Relaxed point defects in Ti5Si4 (Pnma)

Each is one defect in a periodic cell, named by the atoms that it adds and removes. Nearby atoms may have rearranged, and its site needn't be the most stable one. Unless it was free, the lattice is the bulk crystal's, which may come from another functional.

Co in place of one Ti atom (CoSi32Ti39), relaxed in PBEsol:
72
Lattice="-6.4532 0 6.5747 0 0 13.1494 0 12.553 0" pbc="T T T"
Ti -0.981 1.609 1.142
Ti -0.981 4.667 1.142
Ti -0.014 7.454 2.13
Ti -0.014 11.376 2.13
Si -1.939 9.415 2.33
Si -2.085 0.48 3.05
Si -2.085 5.797 3.05
Ti -2.182 3.138 3.258
Si -0.249 9.415 3.988
Ti -2.202 7.862 4.415
Ti -2.202 10.968 4.415
Ti -3.189 1.144 5.392
Ti -3.189 5.133 5.392
Si -1.304 3.138 5.62
Si -3.481 9.415 5.871
Si -1.135 6.761 6.353
Si -1.135 12.068 6.353
Co -5.366 3.138 6.499
Ti -1.059 9.415 6.543
Si -5.311 0.522 6.787
Si -5.311 5.755 6.787
Si -3.089 3.138 7.199
Si -5.167 9.415 7.527
Ti -1.069 1.599 7.695
Ti -1.069 4.677 7.695
Ti -3.256 7.462 7.729
Ti -3.256 11.367 7.729
Ti -4.278 1.6 8.73
Ti -4.278 4.677 8.73
Ti -0.025 7.472 8.704
Ti -0.025 11.358 8.704
Si -1.944 9.415 8.914
Si -6.211 3.138 9.238
Si -2.106 0.483 9.63
Si -2.106 5.794 9.63
Ti -2.177 3.138 9.833
Ti -4.284 9.415 9.9
Si -4.363 6.749 10.092
Si -4.363 12.081 10.092
Si -0.253 9.415 10.566
Si -4.496 3.138 10.839
Ti -6.442 1.179 11.035
Ti -6.442 5.097 11.035
Ti -2.197 7.851 11.001
Ti -2.197 10.979 11.001
Ti -3.176 1.201 12.006
Ti -3.176 5.075 12.006
Ti -5.426 7.854 12.025
Ti -5.426 10.975 12.025
Si -1.176 3.138 12.209
Si -3.478 9.415 12.447
Si -1.128 6.741 12.93
Si -1.128 12.088 12.93
Ti -1.054 9.415 13.112
Ti -5.396 3.138 13.201
Si -5.321 0.493 13.388
Si -5.321 5.784 13.388
Si -2.943 3.138 13.844
Si -5.17 9.415 14.099
Ti -3.244 7.467 14.304
Ti -3.244 11.362 14.304
Ti -4.249 1.605 15.329
Ti -4.249 4.672 15.329
Si -6.217 3.138 15.758
Ti -4.286 9.415 16.468
Si -4.359 6.767 16.645
Si -4.359 12.063 16.645
Si -4.546 3.138 17.466
Ti -6.445 1.14 17.568
Ti -6.445 5.136 17.568
Ti -5.423 7.85 18.592
Ti -5.423 10.98 18.592
